Relaxed structures from a DFT study of In on W's site in free-standing monolayer 2H-WS2

They can include metastable forms and reference structures, such as a clean host or a free molecule. Learned potentials proposed many of the starting structures, and made any amorphous part.

A slab (InS72W35, charge +2, net moment 1 μB), relaxed in r2SCAN+rVV10:
108
Lattice="19.0199 0 0 -9.5099 16.4717 0 0 0 19" pbc="T T F"
S 3.176 1.833 7.947
S 6.351 1.836 7.931
S 9.507 1.835 7.928
S 12.673 1.837 7.931
S -0.006 2.009 7.91
S 1.604 4.641 7.925
S 4.765 4.582 7.931
S 7.928 4.577 7.931
S 11.09 4.575 7.933
S 14.253 4.574 7.93
S -1.604 4.654 7.919
S -3.181 7.333 7.931
S -0.003 7.347 7.929
S 3.174 7.334 7.929
S 6.343 7.316 7.929
S 9.508 7.317 7.933
S 12.673 7.317 7.928
S 4.739 10.045 7.931
S -4.749 10.05 7.932
S -1.585 10.066 7.927
S 1.575 10.063 7.928
S 7.927 10.056 7.932
S 11.087 10.057 7.931
S 6.264 12.744 7.916
S -6.281 12.755 7.919
S -3.149 12.796 7.929
S -0.007 12.804 7.928
S 3.134 12.791 7.929
S 7.734 15.446 7.909
S -7.773 15.461 7.91
S -4.689 15.54 7.925
S 4.66 15.524 7.916
S -1.572 15.553 7.929
S 1.559 15.553 7.93
S 15.868 1.808 7.958
S 9.5 12.839 7.959
W 6.37 0.001 9.498
W 9.504 0.006 9.497
W 12.643 0.001 9.497
W 7.93 2.748 9.498
W 11.088 2.744 9.497
W 14.261 2.745 9.497
W 1.619 2.845 9.499
W 4.769 2.754 9.498
W -1.591 2.874 9.498
W -0.002 5.53 9.498
W 3.186 5.516 9.498
W 6.346 5.493 9.498
W 9.509 5.49 9.498
W 12.675 5.493 9.497
W 15.829 5.508 9.497
W -1.59 8.247 9.497
W 1.584 8.245 9.497
W 4.757 8.227 9.498
W 7.92 8.231 9.498
W 11.095 8.23 9.498
W 14.255 8.23 9.497
W 6.323 10.949 9.498
W -3.162 10.971 9.497
W -0.005 10.978 9.497
W 3.152 10.966 9.497
W 9.508 10.978 9.498
W 12.685 10.954 9.498
W 7.798 13.636 9.498
W -7.815 13.656 9.498
W -4.722 13.705 9.498
W -1.577 13.721 9.497
W 1.563 13.718 9.497
W 4.709 13.699 9.498
W 6.199 16.408 9.497
W -6.236 16.452 9.499
In 9.504 16.468 9.506
S 15.868 1.808 11.037
S 9.5 12.839 11.037
S 3.177 1.834 11.051
S 6.351 1.836 11.065
S 9.508 1.835 11.067
S 12.673 1.837 11.063
S -0.006 2.013 11.09
S 1.604 4.643 11.071
S 4.766 4.582 11.065
S 7.929 4.577 11.064
S 11.09 4.575 11.062
S 14.253 4.574 11.064
S -1.604 4.655 11.076
S -3.181 7.334 11.063
S -0.003 7.347 11.066
S 3.174 7.334 11.066
S 6.343 7.316 11.067
S 9.508 7.317 11.062
S 12.673 7.317 11.067
S 4.738 10.045 11.064
S -4.749 10.05 11.063
S -1.585 10.066 11.067
S 1.575 10.063 11.067
S 7.927 10.056 11.064
S 11.087 10.057 11.065
S 6.263 12.744 11.08
S -6.28 12.754 11.077
S -3.148 12.796 11.066
S -0.007 12.804 11.067
S 3.134 12.791 11.066
S 7.732 15.444 11.09
S -7.769 15.459 11.091
S -4.687 15.539 11.072
S 4.659 15.524 11.079
S -1.571 15.553 11.066
S 1.559 15.552 11.064

A slab (InS72W35, net moment 1 μB), relaxed in r2SCAN+rVV10:
108
Lattice="19.0199 0 0 -9.5099 16.4717 0 0 0 19" pbc="T T F"
S 6.35 1.833 7.937
S 9.513 1.831 7.936
S 12.674 1.832 7.937
S 0.008 2.005 7.908
S -1.598 4.641 7.929
S 1.604 4.648 7.925
S 4.765 4.579 7.936
S 7.93 4.575 7.938
S 11.095 4.575 7.938
S 14.26 4.579 7.937
S -3.172 7.335 7.934
S 0.002 7.347 7.934
S 3.177 7.337 7.934
S 6.345 7.317 7.936
S 9.512 7.316 7.938
S 12.68 7.317 7.936
S -4.74 10.051 7.934
S -1.578 10.066 7.934
S 1.582 10.067 7.934
S 4.744 10.051 7.934
S 7.926 10.055 7.937
S 11.097 10.056 7.938
S -6.283 12.76 7.926
S -3.142 12.795 7.935
S 0.003 12.804 7.934
S 3.147 12.795 7.934
S 6.286 12.758 7.926
S -7.759 15.461 7.899
S -4.681 15.532 7.925
S 4.691 15.534 7.929
S 7.777 15.462 7.908
S -1.564 15.551 7.935
S 1.571 15.55 7.934
S 3.168 1.824 7.959
S 15.854 1.827 7.955
S 9.514 12.815 7.959
W 9.513 0 9.501
W 7.932 2.745 9.501
W 11.093 2.745 9.501
W 14.258 2.749 9.501
W -1.608 2.845 9.501
W 4.766 2.75 9.501
W 1.607 2.857 9.501
W -3.18 5.516 9.501
W 0.004 5.531 9.501
W 3.186 5.518 9.501
W 6.346 5.491 9.501
W 9.512 5.489 9.501
W 12.679 5.491 9.501
W -4.754 8.232 9.501
W -1.584 8.247 9.501
W 1.588 8.248 9.501
W 4.758 8.233 9.501
W 7.927 8.23 9.501
W 11.098 8.229 9.501
W -6.319 10.954 9.501
W -3.157 10.97 9.501
W 0.002 10.979 9.501
W 3.161 10.971 9.501
W 6.323 10.952 9.501
W 9.51 10.969 9.501
W -7.837 13.647 9.501
W -4.716 13.704 9.501
W -1.569 13.719 9.501
W 1.575 13.719 9.502
W 4.721 13.702 9.501
W 7.838 13.652 9.502
W -6.227 16.434 9.501
W 6.242 16.44 9.502
In -9.497 16.464 9.498
W -3.136 16.467 9.501
W 3.142 16.467 9.501
S 3.168 1.824 11.043
S 15.854 1.827 11.048
S 9.514 12.815 11.044
S 6.35 1.833 11.064
S 9.513 1.832 11.066
S 12.674 1.832 11.065
S 0.008 2.004 11.093
S -1.598 4.641 11.074
S 1.604 4.648 11.077
S 4.765 4.579 11.065
S 7.93 4.575 11.064
S 11.095 4.575 11.064
S 14.26 4.579 11.065
S -3.173 7.335 11.068
S 0.002 7.347 11.068
S 3.177 7.337 11.068
S 6.345 7.317 11.065
S 9.512 7.316 11.064
S 12.68 7.317 11.066
S -4.741 10.051 11.067
S -1.578 10.066 11.069
S 1.582 10.067 11.069
S 4.744 10.051 11.068
S 7.926 10.055 11.065
S 11.097 10.056 11.064
S -6.283 12.76 11.076
S -3.143 12.795 11.067
S 0.003 12.804 11.069
S 3.147 12.795 11.069
S 6.286 12.757 11.077
S -7.76 15.462 11.101
S -4.681 15.532 11.076
S 4.691 15.534 11.074
S 7.778 15.463 11.094
S -1.564 15.551 11.068
S 1.571 15.551 11.068

A slab (InS72W35, net moment 3 μB), relaxed in r2SCAN+rVV10:
108
Lattice="19.0199 0 0 -9.5099 16.4717 0 0 0 19" pbc="T T F"
S 6.345 1.832 7.937
S 9.507 1.831 7.935
S 12.67 1.831 7.936
S -0.003 2.003 7.905
S -1.603 4.645 7.923
S 1.598 4.644 7.924
S 4.759 4.578 7.937
S 7.925 4.575 7.937
S 11.09 4.575 7.937
S 14.256 4.579 7.936
S -3.177 7.336 7.934
S -0.002 7.346 7.935
S 3.172 7.336 7.934
S 6.34 7.317 7.936
S 9.507 7.316 7.937
S 12.675 7.318 7.935
S -4.745 10.052 7.934
S -1.583 10.067 7.933
S 1.578 10.066 7.933
S 4.74 10.051 7.934
S 7.921 10.055 7.937
S 11.093 10.056 7.937
S -6.289 12.761 7.924
S -3.149 12.796 7.934
S -0.003 12.804 7.933
S 3.143 12.795 7.934
S 6.284 12.76 7.924
S -7.774 15.466 7.905
S -4.688 15.532 7.924
S 1.565 15.55 7.934
S 4.683 15.532 7.923
S 7.771 15.468 7.904
S -1.57 15.55 7.934
S 3.164 1.826 7.958
S 15.852 1.825 7.958
S 9.507 12.814 7.958
W 9.507 0 9.5
W 4.762 2.749 9.501
W 7.927 2.745 9.501
W 11.088 2.745 9.5
W 14.253 2.749 9.5
W -1.612 2.858 9.501
W 1.607 2.857 9.501
W -3.184 5.517 9.5
W -0.003 5.528 9.501
W 3.179 5.517 9.501
W 6.341 5.492 9.501
W 9.508 5.489 9.5
W 12.674 5.492 9.5
W -1.59 8.248 9.5
W 1.584 8.247 9.501
W 4.754 8.233 9.501
W 7.922 8.229 9.5
W 11.093 8.229 9.5
W 14.261 8.233 9.5
W -6.323 10.955 9.5
W -3.162 10.971 9.5
W -0.003 10.979 9.501
W 3.156 10.97 9.501
W 6.319 10.955 9.501
W 9.507 10.968 9.501
W -7.841 13.646 9.501
W 7.836 13.647 9.501
W -4.723 13.705 9.5
W -1.575 13.719 9.501
W 1.569 13.719 9.5
W 4.718 13.704 9.5
W -6.231 16.434 9.501
W 6.227 16.433 9.5
W -3.142 16.465 9.501
W 3.137 16.465 9.5
In 9.509 16.469 9.497
S 3.164 1.826 11.044
S 15.852 1.826 11.043
S 9.507 12.814 11.044
S 6.346 1.832 11.064
S 9.508 1.831 11.065
S 12.67 1.832 11.064
S -0.004 2.002 11.096
S -1.603 4.645 11.078
S 1.598 4.645 11.078
S 4.76 4.579 11.065
S 7.925 4.575 11.063
S 11.09 4.575 11.063
S 14.255 4.579 11.064
S -3.178 7.336 11.067
S -0.003 7.346 11.067
S 3.172 7.336 11.067
S 6.34 7.317 11.065
S 9.508 7.316 11.063
S 12.675 7.317 11.065
S -4.745 10.051 11.067
S -1.583 10.067 11.068
S 1.578 10.066 11.068
S 4.74 10.051 11.067
S 7.921 10.055 11.064
S 11.094 10.056 11.064
S -6.288 12.761 11.077
S -3.149 12.796 11.066
S -0.003 12.804 11.068
S 3.143 12.795 11.067
S 6.283 12.76 11.077
S -7.776 15.467 11.095
S -4.688 15.532 11.078
S 4.683 15.532 11.078
S 7.772 15.469 11.096
S -1.57 15.55 11.067
S 1.565 15.55 11.067

A slab (InS72W35, charge +1, net moment 2 μB), relaxed in r2SCAN+rVV10:
108
Lattice="19.0199 0 0 -9.5099 16.4717 0 0 0 19" pbc="T T F"
S 6.351 1.836 7.934
S 9.514 1.833 7.932
S 12.679 1.834 7.933
S 0.007 2.024 7.908
S 4.768 4.579 7.933
S 7.932 4.575 7.935
S 11.096 4.575 7.935
S 14.261 4.574 7.933
S -1.599 4.654 7.924
S 1.608 4.653 7.924
S -3.175 7.336 7.933
S 3.179 7.338 7.932
S 6.347 7.317 7.933
S 9.513 7.315 7.935
S 12.679 7.316 7.932
S 0.003 7.351 7.931
S 4.745 10.049 7.931
S -4.743 10.051 7.932
S -1.58 10.068 7.931
S 1.582 10.068 7.931
S 7.928 10.053 7.933
S 11.095 10.054 7.934
S -6.285 12.759 7.926
S -3.145 12.797 7.932
S 0 12.806 7.93
S 3.144 12.793 7.93
S 6.284 12.752 7.924
S -7.763 15.463 7.903
S -4.683 15.535 7.926
S 4.68 15.529 7.924
S 7.76 15.454 7.908
S -1.567 15.553 7.932
S 1.569 15.552 7.932
S 3.168 1.825 7.955
S 15.872 1.817 7.959
S 9.513 12.816 7.955
W 6.372 0 9.499
W 9.511 0.004 9.499
W 12.652 0 9.499
W 7.934 2.746 9.499
W 11.095 2.744 9.499
W 14.265 2.745 9.499
W 4.767 2.751 9.499
W -1.59 2.866 9.499
W 1.611 2.863 9.5
W -3.184 5.514 9.499
W 0.004 5.536 9.499
W 3.191 5.519 9.499
W 6.348 5.492 9.499
W 9.514 5.488 9.499
W 12.681 5.491 9.499
W -1.585 8.249 9.499
W 1.589 8.249 9.499
W 4.761 8.232 9.499
W 7.928 8.228 9.499
W 11.099 8.228 9.499
W 14.262 8.232 9.499
W 6.326 10.949 9.499
W -6.325 10.953 9.499
W -3.159 10.972 9.499
W 0.001 10.981 9.499
W 3.161 10.97 9.499
W 9.511 10.968 9.499
W 7.836 13.645 9.499
W -7.838 13.652 9.5
W -4.718 13.705 9.499
W -1.572 13.721 9.499
W 1.573 13.719 9.499
W 4.717 13.7 9.499
W -6.232 16.434 9.5
W 6.233 16.416 9.499
In -9.506 16.469 9.501
S 3.168 1.826 11.044
S 15.872 1.817 11.04
S 9.513 12.816 11.044
S 6.351 1.836 11.064
S 9.514 1.833 11.066
S 12.679 1.834 11.065
S 0.006 2.025 11.091
S 4.768 4.58 11.065
S 7.932 4.575 11.064
S 11.096 4.574 11.063
S 14.261 4.574 11.065
S -1.599 4.654 11.074
S 1.608 4.654 11.075
S -3.175 7.336 11.065
S 3.179 7.338 11.067
S 6.347 7.317 11.066
S 9.513 7.315 11.063
S 12.679 7.316 11.066
S 0.003 7.352 11.068
S 4.745 10.049 11.067
S -4.743 10.051 11.066
S -1.58 10.068 11.067
S 1.582 10.068 11.067
S 7.928 10.053 11.065
S 11.095 10.054 11.064
S -6.285 12.759 11.073
S -3.145 12.797 11.067
S 0 12.806 11.067
S 3.144 12.793 11.067
S 6.284 12.752 11.074
S -7.763 15.463 11.097
S -4.682 15.535 11.073
S 4.679 15.529 11.074
S 7.759 15.453 11.091
S -1.566 15.553 11.066
S 1.569 15.552 11.065

A slab (InS72W35, charge +1), relaxed in r2SCAN+rVV10:
108
Lattice="19.0199 0 0 -9.5099 16.4717 0 0 0 19" pbc="T T F"
S 3.181 1.827 7.947
S 6.349 1.84 7.937
S 9.511 1.838 7.933
S 12.672 1.84 7.937
S 15.841 1.828 7.946
S 0.001 1.989 7.92
S -1.602 4.637 7.934
S 1.605 4.637 7.933
S 4.766 4.585 7.933
S 7.93 4.58 7.936
S 11.092 4.58 7.936
S 14.256 4.586 7.933
S -3.172 7.335 7.934
S 0.001 7.346 7.932
S 3.174 7.334 7.933
S 6.345 7.321 7.934
S 9.511 7.322 7.937
S 12.678 7.321 7.934
S -4.739 10.049 7.935
S 4.741 10.049 7.935
S -1.577 10.066 7.933
S 1.58 10.066 7.933
S 7.932 10.065 7.936
S 11.091 10.065 7.936
S -6.259 12.746 7.915
S 6.261 12.746 7.915
S -3.138 12.797 7.933
S 0.001 12.808 7.933
S 3.139 12.797 7.932
S -7.751 15.436 7.903
S 7.754 15.434 7.902
S -4.687 15.541 7.932
S 4.69 15.54 7.931
S -1.567 15.556 7.933
S 1.568 15.556 7.933
S 9.512 12.861 7.974
W 6.373 0.002 9.501
W 9.511 0.008 9.501
W 12.65 0.002 9.5
W -1.602 2.826 9.5
W 1.605 2.827 9.5
W 4.764 2.757 9.501
W 7.932 2.751 9.5
W 11.089 2.751 9.5
W 14.257 2.758 9.5
W -3.186 5.516 9.501
W 0.001 5.532 9.501
W 3.189 5.516 9.501
W 6.346 5.495 9.5
W 9.511 5.494 9.5
W 12.676 5.495 9.501
W -1.583 8.246 9.501
W 1.586 8.245 9.501
W 4.757 8.231 9.501
W 7.925 8.236 9.5
W 11.097 8.237 9.5
W 14.265 8.231 9.501
W -6.323 10.954 9.5
W -3.154 10.972 9.501
W 0.001 10.981 9.502
W 3.156 10.972 9.501
W 6.325 10.954 9.5
W 9.511 10.987 9.5
W -7.776 13.657 9.5
W -4.712 13.7 9.501
W -1.57 13.725 9.501
W 1.572 13.725 9.501
W 4.714 13.7 9.5
W 7.778 13.656 9.5
W -6.235 16.466 9.5
W 6.237 16.466 9.499
In 9.511 16.456 9.501
S 9.511 12.862 11.026
S 3.181 1.827 11.054
S 6.349 1.84 11.064
S 9.511 1.838 11.068
S 12.672 1.84 11.064
S 15.841 1.827 11.054
S 0.002 1.989 11.081
S -1.602 4.636 11.068
S 1.605 4.637 11.068
S 4.766 4.585 11.068
S 7.93 4.58 11.065
S 11.092 4.58 11.065
S 14.256 4.585 11.068
S -3.172 7.334 11.069
S 0.001 7.345 11.071
S 3.175 7.334 11.068
S 6.345 7.321 11.067
S 9.511 7.322 11.064
S 12.677 7.321 11.067
S -4.739 10.049 11.067
S 4.742 10.049 11.066
S -1.578 10.066 11.07
S 1.58 10.066 11.07
S 7.932 10.065 11.065
S 11.09 10.065 11.065
S -6.259 12.746 11.085
S 6.261 12.746 11.085
S -3.138 12.797 11.069
S 0.001 12.808 11.069
S 3.14 12.797 11.069
S -7.751 15.435 11.098
S 7.753 15.435 11.098
S -4.688 15.541 11.069
S 4.69 15.541 11.068
S -1.567 15.557 11.069
S 1.569 15.557 11.068

A slab (InS72W35, charge +1, net moment 2 μB), relaxed in HSE06:
108
Lattice="18.9535 0 0 -9.4768 16.4142 0 0 0 19" pbc="T T F"
S 6.33 1.831 7.94
S 9.481 1.827 7.937
S 12.639 1.828 7.939
S 0.009 2.032 7.916
S 1.604 4.645 7.926
S 4.752 4.57 7.939
S 7.905 4.56 7.94
S 11.059 4.558 7.941
S 14.213 4.555 7.939
S -1.592 4.651 7.925
S -3.166 7.315 7.939
S 0.001 7.332 7.936
S 3.166 7.317 7.936
S 6.323 7.292 7.939
S 9.48 7.288 7.94
S 12.635 7.29 7.938
S -4.731 10.021 7.937
S -1.58 10.038 7.936
S 1.571 10.036 7.936
S 4.723 10.014 7.936
S 7.895 10.014 7.939
S 11.056 10.017 7.94
S -6.274 12.723 7.93
S 3.128 12.747 7.936
S 6.257 12.702 7.926
S -3.143 12.757 7.938
S -0.006 12.764 7.936
S -7.756 15.42 7.904
S 7.721 15.391 7.916
S -4.679 15.487 7.93
S -1.567 15.501 7.937
S 1.559 15.499 7.939
S 4.653 15.467 7.925
S 3.167 1.828 7.959
S 15.833 1.801 7.972
S 9.477 12.758 7.959
W 6.343 0 9.5
W 9.474 0.005 9.5
W 12.607 -0.001 9.499
W 4.755 2.748 9.5
W 7.908 2.738 9.5
W 11.059 2.733 9.5
W 14.22 2.733 9.499
W -1.568 2.88 9.5
W 1.62 2.862 9.5
W -3.172 5.496 9.5
W 0.004 5.523 9.5
W 3.179 5.508 9.5
W 6.327 5.474 9.5
W 9.481 5.469 9.5
W 12.64 5.47 9.5
W -1.582 8.226 9.5
W 1.582 8.224 9.5
W 4.741 8.206 9.5
W 7.9 8.198 9.5
W 11.059 8.197 9.5
W 14.209 8.207 9.5
W -6.305 10.92 9.5
W -3.154 10.938 9.5
W -0.005 10.946 9.5
W 3.146 10.932 9.5
W 6.296 10.907 9.5
W 9.474 10.923 9.5
W -7.827 13.603 9.5
W 4.695 13.649 9.5
W 7.808 13.581 9.5
W -4.713 13.664 9.5
W -1.572 13.676 9.5
W 1.562 13.671 9.5
W 6.199 16.332 9.5
In -9.474 16.412 9.5
W -6.217 16.391 9.5
S 3.167 1.828 11.041
S 15.833 1.802 11.027
S 9.477 12.758 11.042
S 6.33 1.831 11.06
S 9.481 1.827 11.062
S 12.639 1.827 11.06
S 0.008 2.032 11.083
S 1.604 4.645 11.073
S 4.752 4.57 11.061
S 7.905 4.56 11.06
S 11.059 4.558 11.058
S 14.214 4.554 11.06
S -1.591 4.651 11.075
S -3.166 7.314 11.061
S 0.001 7.332 11.064
S 3.166 7.317 11.064
S 6.323 7.292 11.061
S 9.48 7.288 11.06
S 12.635 7.29 11.062
S -4.731 10.021 11.062
S -1.58 10.038 11.064
S 1.571 10.035 11.064
S 4.723 10.014 11.064
S 7.895 10.014 11.061
S 11.056 10.017 11.06
S -6.274 12.723 11.07
S 3.128 12.747 11.064
S 6.256 12.702 11.073
S -3.143 12.757 11.061
S -0.006 12.764 11.064
S -7.756 15.42 11.096
S 7.721 15.391 11.084
S -4.679 15.486 11.07
S -1.567 15.501 11.062
S 1.559 15.499 11.06
S 4.653 15.467 11.075

A slab (InS72W35, charge +1), relaxed in HSE06:
108
Lattice="18.9535 0 0 -9.4768 16.4142 0 0 0 19" pbc="T T F"
S 6.327 1.832 7.946
S 9.477 1.83 7.942
S 12.626 1.832 7.945
S 0.001 1.99 7.926
S -1.599 4.622 7.94
S 1.599 4.622 7.939
S 4.749 4.57 7.941
S 7.902 4.563 7.945
S 11.052 4.563 7.944
S 14.205 4.57 7.941
S -3.162 7.308 7.941
S 0 7.319 7.939
S 3.162 7.308 7.941
S 6.321 7.294 7.943
S 9.477 7.295 7.946
S 12.632 7.294 7.943
S -4.722 10.011 7.943
S -1.573 10.029 7.94
S 1.573 10.029 7.94
S 4.722 10.011 7.943
S 7.902 10.027 7.943
S 11.051 10.027 7.943
S -6.234 12.698 7.92
S 6.234 12.697 7.92
S -3.126 12.751 7.94
S 0 12.761 7.941
S 3.126 12.751 7.94
S -7.718 15.374 7.907
S 7.719 15.374 7.908
S -4.671 15.484 7.938
S -1.562 15.501 7.941
S 1.562 15.501 7.941
S 4.671 15.485 7.938
S 3.172 1.821 7.953
S 15.782 1.821 7.953
S 9.477 12.815 7.981
W 6.349 -0.002 9.504
W 9.477 0.006 9.504
W 12.604 -0.001 9.503
W 4.747 2.749 9.503
W 7.904 2.74 9.505
W 11.05 2.74 9.504
W 14.206 2.749 9.503
W -1.597 2.816 9.502
W 1.597 2.816 9.502
W 0 5.512 9.503
W 3.177 5.497 9.504
W 6.324 5.475 9.505
W 9.477 5.474 9.505
W 12.63 5.475 9.504
W 15.777 5.497 9.504
W -1.578 8.215 9.504
W 1.579 8.215 9.504
W 4.739 8.201 9.504
W 7.896 8.207 9.504
W 11.058 8.207 9.504
W 14.215 8.201 9.504
W -6.3 10.914 9.503
W -3.143 10.932 9.504
W 0 10.941 9.505
W 3.143 10.932 9.504
W 6.3 10.914 9.503
W 9.476 10.944 9.502
W -7.744 13.605 9.5
W 4.695 13.65 9.502
W 7.744 13.605 9.501
W -4.695 13.65 9.503
W -1.564 13.675 9.504
W 1.565 13.675 9.504
W -6.212 16.408 9.501
W 6.213 16.408 9.501
In 9.477 16.402 9.499
S 9.477 12.817 11.02
S 3.171 1.82 11.051
S 6.327 1.832 11.062
S 9.477 1.83 11.067
S 12.627 1.832 11.062
S 15.783 1.82 11.051
S 0 1.988 11.076
S -1.599 4.62 11.066
S 1.599 4.62 11.066
S 4.748 4.569 11.067
S 7.902 4.563 11.065
S 11.052 4.563 11.065
S 14.205 4.569 11.067
S -3.162 7.307 11.067
S 0 7.317 11.069
S 3.162 7.308 11.068
S 6.322 7.295 11.066
S 9.477 7.296 11.063
S 12.632 7.295 11.066
S -4.723 10.012 11.065
S -1.573 10.029 11.069
S 1.573 10.029 11.069
S 4.723 10.012 11.065
S 7.903 10.029 11.064
S 11.05 10.029 11.063
S -6.236 12.7 11.084
S 6.236 12.699 11.083
S -3.127 12.751 11.067
S 0 12.762 11.068
S 3.127 12.751 11.067
S -7.72 15.376 11.093
S 7.72 15.375 11.093
S -4.673 15.484 11.067
S -1.562 15.501 11.067
S 1.563 15.501 11.067
S 4.673 15.485 11.067

A slab (InS72W35, charge +1), relaxed in HSE06:
108
Lattice="18.9535 0 0 -9.4768 16.4142 0 0 0 19" pbc="T T F"
S 6.332 1.829 7.94
S 9.482 1.826 7.939
S 12.639 1.827 7.941
S 0.002 2.035 7.914
S 1.604 4.64 7.929
S 4.752 4.569 7.94
S 7.906 4.56 7.94
S 11.06 4.557 7.943
S 14.214 4.554 7.941
S -1.592 4.655 7.924
S -3.166 7.315 7.94
S 0.002 7.332 7.937
S 3.167 7.316 7.936
S 6.324 7.291 7.939
S 9.481 7.287 7.94
S 12.636 7.29 7.939
S -4.73 10.021 7.938
S -1.579 10.037 7.937
S 1.573 10.035 7.937
S 4.725 10.013 7.936
S 7.896 10.014 7.94
S 11.058 10.016 7.94
S -6.275 12.723 7.933
S 3.129 12.747 7.937
S 6.26 12.705 7.929
S -3.142 12.757 7.939
S -0.005 12.763 7.937
S -7.76 15.422 7.911
S 7.716 15.395 7.915
S -4.678 15.486 7.932
S -1.566 15.5 7.938
S 1.559 15.498 7.941
S 4.649 15.465 7.925
S 3.168 1.831 7.956
S 15.835 1.8 7.976
S 9.476 12.755 7.956
In -0.003 0.003 9.5
W 6.345 0 9.5
W 9.473 0.004 9.501
W 4.756 2.746 9.5
W 7.908 2.738 9.501
W 11.059 2.732 9.501
W 14.22 2.732 9.502
W -1.565 2.887 9.501
W 1.625 2.855 9.5
W -3.172 5.497 9.501
W 0.003 5.523 9.501
W 3.179 5.506 9.5
W 6.328 5.473 9.5
W 9.482 5.468 9.501
W 12.64 5.47 9.501
W -1.581 8.226 9.501
W 1.584 8.223 9.501
W 4.743 8.205 9.5
W 7.9 8.197 9.5
W 11.06 8.196 9.501
W 14.21 8.208 9.501
W -6.305 10.919 9.501
W -3.153 10.938 9.501
W -0.004 10.945 9.501
W 3.147 10.931 9.501
W 6.298 10.908 9.5
W 9.477 10.922 9.501
W -7.831 13.607 9.5
W 4.695 13.65 9.501
W 7.818 13.579 9.501
W -4.711 13.663 9.501
W -1.572 13.675 9.501
W 1.563 13.67 9.501
W 6.194 16.326 9.501
W -6.222 16.391 9.5
W 3.13 16.412 9.502
S 3.168 1.83 11.044
S 15.835 1.8 11.026
S 9.476 12.755 11.045
S 6.332 1.829 11.061
S 9.481 1.826 11.063
S 12.639 1.827 11.062
S 0.003 2.035 11.087
S 1.604 4.64 11.072
S 4.752 4.568 11.061
S 7.905 4.56 11.061
S 11.06 4.557 11.059
S 14.214 4.555 11.062
S -1.592 4.655 11.078
S -3.166 7.315 11.062
S 0.002 7.332 11.065
S 3.167 7.316 11.065
S 6.324 7.291 11.062
S 9.48 7.288 11.061
S 12.636 7.29 11.063
S -4.73 10.021 11.064
S -1.579 10.037 11.065
S 1.573 10.035 11.064
S 4.725 10.013 11.065
S 7.896 10.014 11.061
S 11.058 10.016 11.061
S -6.275 12.723 11.069
S 3.129 12.746 11.065
S 6.261 12.705 11.072
S -3.142 12.757 11.063
S -0.005 12.763 11.065
S -7.759 15.422 11.089
S 7.717 15.395 11.087
S -4.679 15.487 11.068
S -1.567 15.5 11.064
S 1.558 15.498 11.062
S 4.649 15.464 11.079

A slab (InS72W35, net moment 1 μB), relaxed in HSE06:
108
Lattice="18.9535 0 0 -9.4768 16.4142 0 0 0 19" pbc="T T F"
S 6.327 1.828 7.941
S 9.478 1.826 7.94
S 12.628 1.827 7.94
S 0.007 2.005 7.912
S -1.593 4.629 7.931
S 1.597 4.635 7.927
S 4.747 4.566 7.94
S 7.901 4.56 7.941
S 11.055 4.561 7.941
S 14.209 4.565 7.94
S -3.163 7.312 7.938
S 0 7.324 7.937
S 3.164 7.313 7.937
S 6.321 7.293 7.94
S 9.478 7.292 7.941
S 12.634 7.293 7.94
S -4.725 10.017 7.938
S -1.575 10.033 7.937
S 1.575 10.034 7.937
S 4.725 10.017 7.938
S 7.896 10.021 7.941
S 11.057 10.022 7.942
S -6.262 12.716 7.929
S 6.261 12.713 7.928
S -3.134 12.752 7.938
S 0 12.761 7.937
S 3.134 12.752 7.937
S -7.732 15.407 7.906
S 7.742 15.405 7.912
S -4.666 15.479 7.929
S -1.561 15.498 7.938
S 1.563 15.497 7.938
S 4.671 15.48 7.931
S 3.158 1.82 7.964
S 15.797 1.822 7.96
S 9.48 12.77 7.964
W 9.478 0.001 9.5
W 4.749 2.743 9.5
W 7.903 2.737 9.5
W 11.053 2.737 9.5
W 14.206 2.741 9.5
W -1.603 2.842 9.5
W 1.602 2.853 9.5
W -3.17 5.5 9.5
W 0.002 5.514 9.5
W 3.173 5.502 9.5
W 6.323 5.474 9.5
W 9.478 5.471 9.5
W 12.633 5.474 9.5
W -4.739 8.205 9.5
W -1.58 8.22 9.5
W 1.581 8.221 9.5
W 4.74 8.206 9.5
W 7.898 8.202 9.5
W 11.058 8.202 9.5
W -6.298 10.918 9.501
W -3.147 10.934 9.5
W 0 10.943 9.5
W 3.148 10.934 9.5
W 6.298 10.915 9.5
W 9.476 10.93 9.5
W -7.809 13.599 9.501
W 7.806 13.601 9.5
W -4.701 13.657 9.501
W -1.566 13.673 9.5
W 1.567 13.673 9.5
W 4.702 13.655 9.5
In -9.471 16.409 9.498
W -6.204 16.378 9.501
W -3.127 16.41 9.5
W 3.128 16.41 9.5
W 6.214 16.382 9.5
S 3.158 1.82 11.037
S 15.797 1.822 11.039
S 9.479 12.77 11.037
S 6.327 1.828 11.059
S 9.478 1.826 11.06
S 12.628 1.827 11.059
S 0.007 2.005 11.086
S -1.593 4.629 11.069
S 1.597 4.635 11.072
S 4.747 4.566 11.059
S 7.901 4.561 11.058
S 11.055 4.56 11.058
S 14.209 4.565 11.059
S -3.163 7.311 11.062
S 0 7.324 11.062
S 3.164 7.313 11.062
S 6.321 7.293 11.06
S 9.478 7.292 11.059
S 12.634 7.293 11.06
S -4.725 10.017 11.062
S -1.574 10.033 11.063
S 1.575 10.033 11.063
S 4.725 10.017 11.062
S 7.896 10.021 11.06
S 11.057 10.022 11.059
S -6.262 12.717 11.072
S 6.261 12.713 11.072
S -3.133 12.752 11.062
S 0.001 12.761 11.063
S 3.134 12.752 11.063
S -7.733 15.408 11.094
S 7.743 15.406 11.087
S -4.666 15.479 11.072
S -1.561 15.498 11.062
S 1.563 15.497 11.062
S 4.671 15.48 11.069
